Relaxed structures: Ce(111) on Sr-ended SrZrO3(010) (orthorhombic perovskite structure)

The metal film is strained to fit the substrate, and the learned potential PET-MAD placed it. DFT then relaxed the substrate's upper half and the film's two nearest planes, with the rest of the film rigid.

The strained film alone (56 Ce atoms), relaxed in r2SCAN+rVV10:
56
Lattice="5.7761 0 0 0 23.2973 0 0 0 28.4951" pbc="T T F"
Ce 3.248 0.002 15.176
Ce 0.358 1.686 15.173
Ce 3.247 3.364 15.169
Ce 0.347 5.014 15.179
Ce 3.268 6.699 15.185
Ce 0.373 8.31 15.164
Ce 3.249 9.993 15.18
Ce 0.362 11.668 15.171
Ce 3.241 13.337 15.169
Ce 0.364 14.994 15.172
Ce 3.256 16.661 15.18
Ce 0.344 18.32 15.175
Ce 3.246 20 15.182
Ce 0.361 21.654 15.179
Ce 4.437 0.011 17.64
Ce 1.551 1.677 17.632
Ce 4.441 3.343 17.627
Ce 1.557 5.019 17.64
Ce 1.552 8.346 17.634
Ce 4.441 9.998 17.648
Ce 1.552 11.672 17.631
Ce 4.443 13.333 17.625
Ce 1.554 14.992 17.634
Ce 4.438 16.649 17.648
Ce 1.549 18.322 17.635
Ce 4.433 19.991 17.649
Ce 1.55 21.66 17.645
Ce 4.433 6.66 17.666
Ce 0.816 0.016 20.274
Ce 3.704 1.68 20.274
Ce 0.816 3.344 20.274
Ce 3.704 5.009 20.274
Ce 0.816 6.673 20.274
Ce 3.704 8.337 20.274
Ce 0.816 10.001 20.274
Ce 3.704 11.665 20.274
Ce 0.816 13.329 20.274
Ce 3.704 14.993 20.274
Ce 0.816 16.657 20.274
Ce 3.704 18.321 20.274
Ce 0.816 19.985 20.274
Ce 3.704 21.649 20.274
Ce 2.742 0.016 22.942
Ce 5.63 1.68 22.942
Ce 2.742 3.344 22.942
Ce 5.63 5.009 22.942
Ce 2.742 6.673 22.942
Ce 5.63 8.337 22.942
Ce 2.742 10.001 22.942
Ce 5.63 11.665 22.942
Ce 2.742 13.329 22.942
Ce 5.63 14.993 22.942
Ce 2.742 16.657 22.942
Ce 5.63 18.321 22.942
Ce 2.742 19.985 22.942
Ce 5.63 21.649 22.942

The substrate's slab alone (48 O, 16 Sr and 16 Zr atoms), relaxed in r2SCAN+rVV10:
80
Lattice="5.7761 0 0 0 23.2973 0 0 0 28.4951" pbc="T T F"
O 1.592 1.309 5.5
O 1.296 4.221 5.501
O 1.592 7.133 5.5
O 1.296 10.045 5.501
O 1.592 12.957 5.5
O 1.296 15.87 5.501
O 1.592 18.782 5.5
O 1.296 21.694 5.501
Zr 0.062 0.031 5.811
Zr 2.826 2.943 5.811
Zr 0.062 5.855 5.811
Zr 2.826 8.767 5.811
Zr 0.062 11.68 5.811
Zr 2.826 14.592 5.811
Zr 0.062 17.504 5.811
Zr 2.826 20.416 5.811
O 4.432 1.547 6.087
O 4.231 4.459 6.086
O 4.432 7.371 6.087
O 4.231 10.283 6.086
O 4.432 13.195 6.087
O 4.231 16.108 6.086
O 4.432 19.02 6.087
O 4.231 21.932 6.086
Sr 2.927 0.181 7.75
O 2.453 2.802 7.75
Sr 5.737 3.093 7.75
O 0.435 5.714 7.75
Sr 2.927 6.005 7.75
O 2.453 8.626 7.75
Sr 5.737 8.917 7.75
O 0.435 11.539 7.75
Sr 2.927 11.829 7.75
O 2.453 14.451 7.75
Sr 5.737 14.741 7.75
O 0.435 17.363 7.75
Sr 2.927 17.654 7.75
O 2.453 20.275 7.75
Sr 5.737 20.566 7.75
O 0.435 23.187 7.75
O 4.609 1.727 9.579
O 4.06 4.639 9.578
O 4.609 7.551 9.579
O 4.06 10.463 9.578
O 4.609 13.375 9.579
O 4.06 16.287 9.578
O 4.609 19.2 9.579
O 4.06 22.112 9.578
Zr 2.871 2.882 9.86
Zr 0.02 5.793 9.86
Zr 2.871 8.706 9.86
Zr 0.02 11.617 9.86
Zr 2.871 14.53 9.86
Zr 0.02 17.442 9.86
Zr 2.871 20.355 9.86
Zr 0.02 23.266 9.86
O 1.74 1.152 10.101
O 1.153 4.065 10.102
O 1.74 6.976 10.101
O 1.153 9.889 10.102
O 1.74 12.801 10.101
O 1.153 15.714 10.102
O 1.74 18.625 10.101
O 1.153 21.538 10.102
Sr 5.655 2.667 11.697
Sr 3.012 5.579 11.698
Sr 5.655 8.491 11.697
Sr 3.012 11.403 11.698
Sr 5.655 14.315 11.697
Sr 3.012 17.228 11.698
Sr 5.655 20.14 11.697
Sr 3.012 23.052 11.698
O 5.417 0.157 11.855
O 3.253 3.07 11.855
O 5.417 5.981 11.855
O 3.253 8.894 11.855
O 5.417 11.806 11.855
O 3.253 14.718 11.855
O 5.417 17.63 11.855
O 3.253 20.543 11.855

The strained film alone (56 Ce atoms), relaxed in r2SCAN+rVV10:
56
Lattice="5.7761 0 0 0 23.2973 0 0 0 28.4951" pbc="T T F"
Ce 2.984 0.204 14.054
Ce 0.096 1.868 14.054
Ce 2.984 3.532 14.054
Ce 0.096 5.197 14.054
Ce 2.984 6.861 14.054
Ce 0.096 8.525 14.054
Ce 2.984 10.189 14.054
Ce 0.096 11.853 14.054
Ce 2.984 13.517 14.054
Ce 0.096 15.181 14.054
Ce 2.984 16.845 14.054
Ce 0.096 18.509 14.054
Ce 2.984 20.173 14.054
Ce 0.096 21.837 14.054
Ce 4.945 0.161 16.75
Ce 2.057 1.825 16.75
Ce 4.945 3.489 16.75
Ce 2.057 5.153 16.75
Ce 4.945 6.817 16.75
Ce 2.057 8.481 16.75
Ce 4.945 10.145 16.75
Ce 2.057 11.809 16.75
Ce 4.945 13.473 16.75
Ce 2.057 15.137 16.75
Ce 4.945 16.802 16.75
Ce 2.057 18.466 16.75
Ce 4.945 20.13 16.75
Ce 2.057 21.794 16.75
Ce 1.072 0.177 19.397
Ce 3.96 1.841 19.397
Ce 1.072 3.505 19.397
Ce 3.96 5.169 19.397
Ce 1.072 6.834 19.397
Ce 3.96 8.498 19.397
Ce 1.072 10.162 19.397
Ce 3.96 11.826 19.397
Ce 1.072 13.49 19.397
Ce 3.96 15.154 19.397
Ce 1.072 16.818 19.397
Ce 3.96 18.482 19.397
Ce 1.072 20.146 19.397
Ce 3.96 21.81 19.397
Ce 2.997 0.177 22.065
Ce 0.109 1.841 22.065
Ce 2.997 3.505 22.065
Ce 0.109 5.169 22.065
Ce 2.997 6.833 22.065
Ce 0.109 8.498 22.065
Ce 2.997 10.162 22.065
Ce 0.109 11.826 22.065
Ce 2.997 13.49 22.065
Ce 0.109 15.154 22.065
Ce 2.997 16.818 22.065
Ce 0.109 18.482 22.065
Ce 2.997 20.146 22.065
Ce 0.109 21.81 22.065
